Relaxed structures from a DFT study of the etch step (*Si)(*SiH)SiF2 + HF(g) → (*SiH)SiF3 + *SiH (HF breaking the Si-Si back bond; once the site has reacted with 1 HF) on Si(110), with one H on each top Si atom

They can include metastable forms, forms that only their symmetry keeps from distorting, and reference structures, such as a clean host or a free molecule. Many lattices were held, and may come from another functional. Learned potentials proposed many of the starting structures, and made any amorphous part.

A slab (3 F, 25 H and 60 Si atoms), relaxed in r2SCAN+rVV10 with the first 24 atoms held:
88
Lattice="11.531 0 0 0 10.8715 0 0 0 25" pbc="T T F"
H 0 0.874 6
H 3.844 0.874 6
H 7.687 0.874 6
H 1.922 3.203 6
H 5.766 3.203 6
H 9.609 3.203 6
H 0 6.309 6
H 3.844 6.309 6
H 7.687 6.309 6
H 1.922 8.639 6
H 5.766 8.639 6
H 9.609 8.639 6
Si 0 0 7.214
Si 3.844 0 7.214
Si 7.687 0 7.214
Si 1.922 4.077 7.214
Si 5.766 4.077 7.214
Si 9.609 4.077 7.214
Si 0 5.436 7.214
Si 3.844 5.436 7.214
Si 7.687 5.436 7.214
Si 1.922 9.513 7.214
Si 5.766 9.513 7.214
Si 9.609 9.513 7.214
Si 3.856 1.365 9.132
Si 7.675 1.363 9.132
Si 11.522 1.377 9.107
Si 1.927 2.708 9.121
Si 9.597 2.712 9.115
Si 0.003 6.794 9.12
Si 3.854 6.788 9.124
Si 7.683 6.785 9.129
Si 9.606 8.149 9.123
Si 1.931 8.154 9.119
Si 5.769 8.157 9.126
Si 5.764 2.736 9.17
Si 11.52 0.035 11.019
Si 1.929 4.047 11.047
Si 9.605 4.041 11.042
Si 3.842 5.41 11.031
Si 7.686 5.396 11.03
Si 11.529 5.391 11.003
Si 5.777 9.53 11.034
Si 9.607 9.538 11.016
Si 1.916 9.585 10.982
Si 3.866 0.036 11.073
Si 7.689 0.026 11.067
Si 5.764 4.045 11.162
Si 3.76 6.887 12.835
Si 1.845 8.196 12.832
Si 7.692 6.781 12.901
Si 11.513 6.794 12.859
Si 5.761 8.117 12.901
Si 9.606 8.14 12.887
Si 7.698 1.332 13.041
Si 0.011 1.355 12.964
Si 3.875 1.36 13.05
Si 1.939 2.71 12.994
Si 9.621 2.708 12.986
Si 5.801 2.734 13.185
H 4.96 4.96 14.502
Si 9.723 4.134 14.848
Si 0.049 5.509 14.795
Si 3.66 5.657 14.786
Si 1.859 9.427 14.803
Si 5.803 9.393 14.845
Si 9.645 9.427 14.829
Si 3.835 10.65 14.811
Si 11.522 10.828 14.848
Si 1.911 4.136 14.861
Si 7.869 5.534 14.859
Si 7.722 10.735 14.895
Si 6.271 3.912 15.303
F 7.055 2.687 16.006
H 0.034 6.39 16.001
H 3.799 6.49 16.005
H 7.959 6.469 16.02
H 1.851 8.511 15.982
H 5.771 8.494 16.037
H 9.703 8.54 16.027
H 11.527 0.798 16.082
H 9.746 3.318 16.096
H 1.822 3.373 16.133
H 3.764 0.392 16.191
H 7.766 0.557 16.205
H 4.021 1.7 16.184
F 4.191 2.634 16.242
F 5.598 4.522 16.639

A slab (3 F, 25 H and 60 Si atoms), relaxed in r2SCAN+rVV10 with the first 24 atoms held:
88
Lattice="11.531 0 0 0 10.8715 0 0 0 25" pbc="T T F"
H 0 0.874 6
H 3.844 0.874 6
H 7.687 0.874 6
H 1.922 3.203 6
H 5.766 3.203 6
H 9.609 3.203 6
H 0 6.309 6
H 3.844 6.309 6
H 7.687 6.309 6
H 1.922 8.639 6
H 5.766 8.639 6
H 9.609 8.639 6
Si 0 0 7.214
Si 3.844 0 7.214
Si 7.687 0 7.214
Si 1.922 4.077 7.214
Si 5.766 4.077 7.214
Si 9.609 4.077 7.214
Si 0 5.436 7.214
Si 3.844 5.436 7.214
Si 7.687 5.436 7.214
Si 1.922 9.513 7.214
Si 5.766 9.513 7.214
Si 9.609 9.513 7.214
Si 3.845 1.359 9.126
Si 7.689 1.358 9.125
Si 11.524 1.364 9.123
Si 1.921 2.716 9.126
Si 5.766 2.717 9.122
Si 9.605 2.724 9.125
Si 0.002 6.794 9.125
Si 3.847 6.798 9.123
Si 7.69 6.791 9.143
Si 5.77 8.15 9.125
Si 9.613 8.149 9.129
Si 1.922 8.152 9.123
Si 11.526 0.006 11.037
Si 1.925 4.085 11.037
Si 5.764 4.079 11.036
Si 9.609 4.085 11.042
Si 0.001 5.442 11.047
Si 3.843 5.442 11.04
Si 1.912 9.527 11.026
Si 5.776 9.506 11.041
Si 3.85 10.86 11.035
Si 7.701 10.855 11.031
Si 7.683 5.433 11.077
Si 9.616 9.494 11.054
Si 7.711 1.335 12.943
Si 0.02 1.38 12.943
Si 1.957 2.719 12.943
Si 5.791 2.668 12.904
Si 9.616 2.713 12.941
Si 3.81 6.841 12.928
Si 1.891 8.188 12.946
Si 3.857 1.34 12.951
Si 7.645 6.783 13.017
Si 11.525 6.791 12.974
Si 9.592 8.144 12.992
Si 5.747 8.17 12.976
H 5.832 3.509 14.131
Si 0.009 0.032 14.853
Si 3.845 -0.001 14.878
Si 7.69 0.004 14.874
Si 9.684 4.046 14.861
Si 1.985 4.064 14.859
Si 0.062 5.385 14.86
Si 3.692 5.647 14.924
Si 1.914 9.545 14.864
Si 5.767 9.532 14.887
Si 9.627 9.558 14.877
Si 8.021 5.679 15.085
H 5.024 5.052 15.165
H 8.73 6.737 15.87
H 3.402 6.601 16.027
H 0.011 0.905 16.065
H 3.841 0.892 16.075
H 7.678 0.903 16.066
H 1.991 3.211 16.083
H 9.672 3.166 16.067
H 0.039 6.237 16.086
H 5.774 8.642 16.088
H 1.886 8.675 16.077
H 9.675 8.742 16.125
F 6.099 3.448 16.715
Si 6.786 4.868 16.88
F 5.726 5.839 17.544
F 7.901 4.656 17.99

A slab (3 F, 25 H and 60 Si atoms), relaxed in r2SCAN+rVV10 with the first 24 atoms held:
88
Lattice="11.531 0 0 0 10.8715 0 0 0 25" pbc="T T F"
H 0 0.874 6
H 3.844 0.874 6
H 7.687 0.874 6
H 1.922 3.203 6
H 5.766 3.203 6
H 9.609 3.203 6
H 0 6.309 6
H 3.844 6.309 6
H 7.687 6.309 6
H 1.922 8.639 6
H 5.766 8.639 6
H 9.609 8.639 6
Si 0 0 7.214
Si 3.844 0 7.214
Si 7.687 0 7.214
Si 1.922 4.077 7.214
Si 5.766 4.077 7.214
Si 9.609 4.077 7.214
Si 0 5.436 7.214
Si 3.844 5.436 7.214
Si 7.687 5.436 7.214
Si 1.922 9.513 7.214
Si 5.766 9.513 7.214
Si 9.609 9.513 7.214
Si 3.852 1.364 9.123
Si 7.684 1.363 9.13
Si 11.515 1.375 9.114
Si 1.924 2.709 9.12
Si 9.598 2.726 9.125
Si 0.004 6.79 9.121
Si 3.852 6.792 9.121
Si 7.684 6.785 9.137
Si 9.61 8.142 9.118
Si 1.924 8.152 9.122
Si 5.771 8.154 9.128
Si 5.764 2.73 9.154
Si 3.856 0.011 11.041
Si 11.507 0.027 11.028
Si 1.93 4.062 11.037
Si 0.008 5.41 11.022
Si 3.84 5.434 11.039
Si 5.78 9.524 11.039
Si 9.612 9.496 11.031
Si 1.901 9.574 10.991
Si 7.707 10.867 11.042
Si 5.766 4.061 11.119
Si 9.606 4.064 11.058
Si 7.681 5.419 11.061
Si 3.76 6.943 12.835
Si 0.01 6.787 12.909
Si 9.602 8.09 12.916
Si 1.849 8.249 12.894
Si 3.856 1.334 12.987
Si 7.735 1.291 13.002
Si 0.01 1.358 12.971
Si 5.809 2.646 13.04
Si 1.944 2.71 12.962
Si 9.62 2.716 12.99
Si 7.647 6.766 12.981
Si 5.753 8.176 12.958
H 4.991 4.947 14.315
Si 3.707 5.63 14.721
Si 1.948 4.11 14.847
Si 0.044 5.462 14.836
Si 9.666 9.407 14.826
Si 9.674 4.117 14.884
Si 7.74 5.447 14.938
Si 1.921 9.522 14.861
Si 5.77 9.497 14.899
Si 7.761 10.728 14.882
Si 3.851 10.845 14.899
Si 11.522 10.839 14.865
Si 6.15 3.722 15.132
F 7.07 2.645 15.972
H 0.054 6.344 16.042
H 3.985 6.352 15.989
H 9.705 8.533 16.037
H 1.906 8.584 16.024
H 11.462 0.826 16.086
H 3.822 0.868 16.091
H 2.021 3.309 16.102
H 9.733 3.266 16.108
H 7.749 6.336 16.138
H 5.747 8.587 16.082
H 7.924 0.581 16.162
F 4.973 3.707 16.246
H 6.309 1.649 17.25
F 5.898 1.019 17.799

A slab (3 F, 25 H and 60 Si atoms), relaxed in r2SCAN+rVV10 with the first 24 atoms held:
88
Lattice="11.531 0 0 0 10.8715 0 0 0 25" pbc="T T F"
H 0 0.874 6
H 3.844 0.874 6
H 7.687 0.874 6
H 1.922 3.203 6
H 5.766 3.203 6
H 9.609 3.203 6
H 0 6.309 6
H 3.844 6.309 6
H 7.687 6.309 6
H 1.922 8.639 6
H 5.766 8.639 6
H 9.609 8.639 6
Si 0 0 7.214
Si 3.844 0 7.214
Si 7.687 0 7.214
Si 1.922 4.077 7.214
Si 5.766 4.077 7.214
Si 9.609 4.077 7.214
Si 0 5.436 7.214
Si 3.844 5.436 7.214
Si 7.687 5.436 7.214
Si 1.922 9.513 7.214
Si 5.766 9.513 7.214
Si 9.609 9.513 7.214
Si 3.852 1.365 9.122
Si 7.685 1.361 9.134
Si 11.515 1.375 9.114
Si 1.923 2.709 9.119
Si 9.598 2.725 9.126
Si 0.003 6.79 9.121
Si 3.851 6.792 9.122
Si 7.685 6.785 9.136
Si 9.611 8.143 9.119
Si 1.924 8.152 9.122
Si 5.771 8.154 9.127
Si 5.765 2.729 9.152
Si 3.858 0.012 11.039
Si 11.51 0.029 11.029
Si 1.926 4.061 11.036
Si 0.005 5.411 11.023
Si 3.838 5.429 11.036
Si 5.781 9.525 11.036
Si 9.614 9.5 11.03
Si 1.904 9.575 10.991
Si 5.767 4.063 11.114
Si 9.606 4.061 11.06
Si 7.684 5.419 11.058
Si 7.709 10.87 11.052
Si 3.761 6.927 12.837
Si 0.012 6.794 12.907
Si 9.605 8.105 12.921
Si 1.855 8.245 12.891
Si 5.75 8.164 12.943
Si 3.857 1.335 12.987
Si 7.73 1.29 13.019
Si 0.007 1.359 12.972
Si 1.943 2.707 12.961
Si 5.806 2.652 13.034
Si 9.617 2.718 12.999
Si 7.655 6.775 12.971
H 5.014 4.981 14.429
Si 3.697 5.639 14.744
Si 1.953 4.104 14.846
Si 0.06 5.471 14.833
Si 9.654 9.419 14.839
Si 9.69 4.131 14.887
Si 7.764 5.472 14.931
Si 1.913 9.519 14.857
Si 5.758 9.475 14.882
Si 7.733 10.726 14.908
Si 3.848 10.834 14.889
Si 11.518 10.842 14.868
Si 6.221 3.711 15.119
F 7.184 2.651 15.881
H 0.077 6.351 16.04
H 3.898 6.395 16.008
H 9.709 8.534 16.041
H 1.903 8.584 16.023
H 3.83 0.844 16.092
H 11.474 0.832 16.087
H 2.018 3.303 16.101
H 9.756 3.293 16.117
H 7.755 6.36 16.131
H 5.724 8.564 16.064
H 7.817 0.55 16.212
F 5.073 3.648 16.289
H 5.349 2.305 17.504
F 5.4 1.552 18.047

A slab (3 F, 25 H and 60 Si atoms), relaxed in r2SCAN+rVV10 with the first 24 atoms held:
88
Lattice="11.531 0 0 0 10.8715 0 0 0 25" pbc="T T F"
H 0 0.874 6
H 3.844 0.874 6
H 7.687 0.874 6
H 1.922 3.203 6
H 5.766 3.203 6
H 9.609 3.203 6
H 0 6.309 6
H 3.844 6.309 6
H 7.687 6.309 6
H 1.922 8.639 6
H 5.766 8.639 6
H 9.609 8.639 6
Si 0 0 7.214
Si 3.844 0 7.214
Si 7.687 0 7.214
Si 1.922 4.077 7.214
Si 5.766 4.077 7.214
Si 9.609 4.077 7.214
Si 0 5.436 7.214
Si 3.844 5.436 7.214
Si 7.687 5.436 7.214
Si 1.922 9.513 7.214
Si 5.766 9.513 7.214
Si 9.609 9.513 7.214
Si 3.852 1.366 9.121
Si 7.685 1.362 9.133
Si 11.515 1.374 9.113
Si 1.922 2.709 9.12
Si 9.599 2.726 9.126
Si 0.003 6.79 9.122
Si 3.851 6.792 9.122
Si 7.686 6.785 9.136
Si 9.611 8.142 9.118
Si 1.923 8.152 9.124
Si 5.771 8.153 9.125
Si 5.765 2.731 9.155
Si 3.856 0.01 11.036
Si 11.506 0.029 11.027
Si 1.928 4.061 11.036
Si 0.008 5.414 11.027
Si 3.836 5.433 11.039
Si 5.782 9.524 11.033
Si 9.612 9.495 11.032
Si 1.9 9.576 10.994
Si 7.709 10.867 11.048
Si 5.767 4.064 11.119
Si 9.609 4.062 11.06
Si 7.685 5.416 11.057
Si 3.749 6.934 12.84
Si 0.012 6.795 12.915
Si 5.751 8.149 12.93
Si 9.6 8.096 12.922
Si 1.851 8.26 12.904
Si 3.861 1.348 12.973
Si 7.734 1.29 13.011
Si 0.006 1.358 12.969
Si 1.94 2.71 12.963
Si 5.815 2.654 13.042
Si 9.619 2.719 12.998
Si 7.654 6.758 12.977
H 5.004 4.957 14.341
Si 3.715 5.623 14.729
Si 1.952 4.108 14.847
Si 0.052 5.466 14.838
Si 9.66 9.413 14.835
Si 9.681 4.126 14.891
Si 7.744 5.452 14.941
Si 1.907 9.539 14.879
Si 5.777 9.46 14.863
Si 7.743 10.723 14.894
Si 3.869 10.821 14.853
Si 11.507 10.856 14.875
Si 6.196 3.69 15.149
F 7.148 2.637 15.926
H 0.069 6.347 16.044
H 3.964 6.356 15.997
H 9.708 8.536 16.043
H 1.916 8.605 16.044
H 3.944 0.856 16.052
H 11.432 0.852 16.084
H 2.014 3.301 16.1
H 9.751 3.279 16.116
H 7.752 6.353 16.131
H 5.727 8.566 16.058
H 7.82 0.544 16.201
F 5.009 3.668 16.248
H 2.748 1.038 17.239
F 2.001 0.998 17.792

A slab (3 F, 25 H and 60 Si atoms), relaxed in r2SCAN+rVV10 with the first 24 atoms held:
88
Lattice="11.531 0 0 0 10.8715 0 0 0 25" pbc="T T F"
H 0 0.874 6
H 3.844 0.874 6
H 7.687 0.874 6
H 1.922 3.203 6
H 5.766 3.203 6
H 9.609 3.203 6
H 0 6.309 6
H 3.844 6.309 6
H 7.687 6.309 6
H 1.922 8.639 6
H 5.766 8.639 6
H 9.609 8.639 6
Si 0 0 7.214
Si 3.844 0 7.214
Si 7.687 0 7.214
Si 1.922 4.077 7.214
Si 5.766 4.077 7.214
Si 9.609 4.077 7.214
Si 0 5.436 7.214
Si 3.844 5.436 7.214
Si 7.687 5.436 7.214
Si 1.922 9.513 7.214
Si 5.766 9.513 7.214
Si 9.609 9.513 7.214
Si 3.852 1.365 9.123
Si 7.685 1.362 9.133
Si 11.515 1.374 9.114
Si 1.922 2.708 9.119
Si 9.599 2.725 9.125
Si 0.003 6.79 9.122
Si 3.851 6.792 9.121
Si 7.685 6.785 9.136
Si 9.611 8.143 9.119
Si 1.924 8.153 9.123
Si 5.771 8.154 9.126
Si 5.765 2.73 9.155
Si 3.856 0.014 11.041
Si 11.508 0.03 11.029
Si 1.927 4.06 11.036
Si 0.006 5.411 11.024
Si 3.837 5.429 11.035
Si 5.78 9.526 11.033
Si 9.613 9.499 11.031
Si 1.902 9.577 10.992
Si 7.708 10.869 11.049
Si 5.768 4.063 11.119
Si 9.607 4.061 11.059
Si 7.685 5.416 11.057
Si 3.755 6.933 12.829
Si 0.01 6.793 12.909
Si 9.603 8.102 12.921
Si 5.751 8.157 12.934
Si 1.851 8.25 12.894
Si 3.857 1.337 12.989
Si 7.732 1.291 13.014
Si 0.008 1.359 12.973
Si 5.808 2.65 13.04
Si 1.942 2.709 12.963
Si 9.618 2.718 12.997
Si 7.655 6.768 12.972
H 5 4.957 14.362
Si 3.704 5.633 14.724
Si 1.949 4.109 14.847
Si 0.052 5.47 14.836
Si 9.66 9.418 14.837
Si 9.684 4.127 14.888
Si 7.754 5.463 14.933
Si 1.918 9.523 14.863
Si 5.765 9.469 14.869
Si 7.739 10.722 14.896
Si 3.858 10.832 14.888
Si 11.521 10.844 14.871
Si 6.204 3.707 15.131
F 7.134 2.646 15.926
H 0.066 6.351 16.041
H 3.95 6.369 15.992
H 9.706 8.535 16.042
H 1.909 8.59 16.029
H 3.86 0.833 16.098
H 11.47 0.835 16.089
H 2.021 3.306 16.101
H 9.745 3.285 16.115
H 7.752 6.353 16.131
H 5.735 8.564 16.057
H 7.823 0.553 16.198
F 5.028 3.705 16.275
H 4.183 2.838 17.553
F 3.615 2.4 18.145

A slab (3 F, 25 H and 60 Si atoms), relaxed in r2SCAN+rVV10 with the first 24 atoms held:
88
Lattice="11.531 0 0 0 10.8715 0 0 0 25" pbc="T T F"
H 0 0.874 6
H 3.844 0.874 6
H 7.687 0.874 6
H 1.922 3.203 6
H 5.766 3.203 6
H 9.609 3.203 6
H 0 6.309 6
H 3.844 6.309 6
H 7.687 6.309 6
H 1.922 8.639 6
H 5.766 8.639 6
H 9.609 8.639 6
Si 0 0 7.214
Si 3.844 0 7.214
Si 7.687 0 7.214
Si 1.922 4.077 7.214
Si 5.766 4.077 7.214
Si 9.609 4.077 7.214
Si 0 5.436 7.214
Si 3.844 5.436 7.214
Si 7.687 5.436 7.214
Si 1.922 9.513 7.214
Si 5.766 9.513 7.214
Si 9.609 9.513 7.214
Si 3.844 1.359 9.126
Si 7.688 1.358 9.125
Si 11.523 1.365 9.122
Si 1.92 2.717 9.126
Si 5.765 2.717 9.122
Si 9.604 2.723 9.125
Si 0.002 6.793 9.125
Si 3.845 6.797 9.124
Si 7.688 6.791 9.143
Si 5.769 8.149 9.125
Si 9.612 8.148 9.127
Si 1.921 8.152 9.123
Si 11.525 0.007 11.037
Si 1.925 4.084 11.038
Si 5.762 4.077 11.036
Si 9.609 4.084 11.041
Si 0.001 5.441 11.047
Si 3.843 5.442 11.042
Si 1.911 9.528 11.025
Si 5.774 9.506 11.041
Si 3.85 10.861 11.037
Si 7.7 10.854 11.03
Si 7.681 5.431 11.075
Si 9.615 9.494 11.052
Si 7.711 1.332 12.942
Si 0.021 1.38 12.944
Si 1.957 2.719 12.946
Si 5.791 2.667 12.905
Si 9.615 2.711 12.941
Si 3.808 6.842 12.928
Si 1.89 8.189 12.944
Si 3.857 1.34 12.955
Si 7.643 6.781 13.014
Si 11.524 6.791 12.973
Si 9.59 8.142 12.988
Si 5.746 8.17 12.976
H 5.836 3.511 14.129
Si 0.007 0.029 14.852
Si 7.691 0.001 14.874
Si 9.684 4.045 14.859
Si 1.984 4.067 14.861
Si 0.061 5.386 14.859
Si 3.691 5.648 14.924
Si 1.912 9.544 14.865
Si 5.768 9.531 14.888
Si 9.625 9.554 14.874
Si 3.845 10.869 14.881
Si 8.019 5.675 15.078
H 5.022 5.048 15.154
H 8.721 6.733 15.87
H 3.408 6.602 16.029
H 0.002 0.901 16.066
H 3.841 0.889 16.079
H 7.683 0.899 16.067
H 1.992 3.213 16.085
H 9.676 3.167 16.067
H 0.035 6.239 16.085
H 5.778 8.641 16.089
H 1.88 8.672 16.076
H 9.675 8.737 16.12
F 6.08 3.439 16.686
Si 6.775 4.854 16.861
F 5.716 5.827 17.524
F 7.883 4.63 17.974

A slab (3 F, 25 H and 60 Si atoms), relaxed in r2SCAN+rVV10 with the first 24 atoms held:
88
Lattice="11.531 0 0 0 10.8715 0 0 0 25" pbc="T T F"
H 0 0.874 6
H 3.844 0.874 6
H 7.687 0.874 6
H 1.922 3.203 6
H 5.766 3.203 6
H 9.609 3.203 6
H 0 6.31 6
H 3.844 6.31 6
H 7.687 6.31 6
H 1.922 8.639 6
H 5.766 8.639 6
H 9.609 8.639 6
Si 0 0 7.214
Si 3.844 0 7.214
Si 7.687 0 7.214
Si 1.922 4.077 7.214
Si 5.766 4.077 7.214
Si 9.609 4.077 7.214
Si 0 5.436 7.214
Si 3.844 5.436 7.214
Si 7.687 5.436 7.214
Si 1.922 9.513 7.214
Si 5.766 9.513 7.214
Si 9.609 9.513 7.214
Si 3.844 1.359 9.126
Si 7.688 1.359 9.125
Si 11.524 1.365 9.122
Si 1.921 2.718 9.127
Si 5.765 2.717 9.124
Si 9.604 2.723 9.125
Si 0.002 6.793 9.126
Si 3.845 6.797 9.124
Si 7.689 6.791 9.142
Si 5.769 8.149 9.124
Si 9.612 8.149 9.128
Si 1.921 8.152 9.123
Si 11.526 0.008 11.037
Si 1.925 4.084 11.039
Si 5.762 4.077 11.04
Si 9.61 4.084 11.042
Si 0.001 5.441 11.048
Si 3.843 5.442 11.043
Si 1.912 9.526 11.027
Si 5.774 9.506 11.04
Si 3.849 10.861 11.036
Si 7.7 10.853 11.029
Si 7.682 5.431 11.075
Si 9.617 9.496 11.051
Si 7.711 1.331 12.941
Si 0.021 1.38 12.944
Si 1.958 2.719 12.946
Si 5.791 2.666 12.91
Si 9.614 2.711 12.941
Si 3.81 6.839 12.932
Si 1.891 8.186 12.947
Si 3.857 1.338 12.955
Si 7.645 6.787 13.01
Si 11.524 6.79 12.975
Si 9.592 8.145 12.987
Si 5.745 8.171 12.975
H 5.837 3.501 14.142
Si 0.008 0.03 14.852
Si 7.69 0.002 14.873
Si 9.682 4.044 14.859
Si 1.986 4.065 14.861
Si 0.061 5.381 14.859
Si 3.694 5.645 14.929
Si 1.912 9.542 14.866
Si 5.768 9.531 14.887
Si 9.626 9.556 14.874
Si 3.845 10.868 14.881
Si 8.034 5.692 15.074
H 5.023 5.047 15.173
H 8.764 6.751 15.839
H 3.402 6.601 16.031
H 0.004 0.902 16.065
H 3.841 0.889 16.078
H 7.681 0.902 16.066
H 1.992 3.209 16.083
H 9.667 3.169 16.069
H 0.035 6.233 16.087
H 5.778 8.64 16.087
H 1.879 8.672 16.078
H 9.676 8.742 16.122
F 6.111 3.517 16.774
Si 6.806 4.936 16.893
F 5.753 5.936 17.523
F 7.926 4.754 18.004
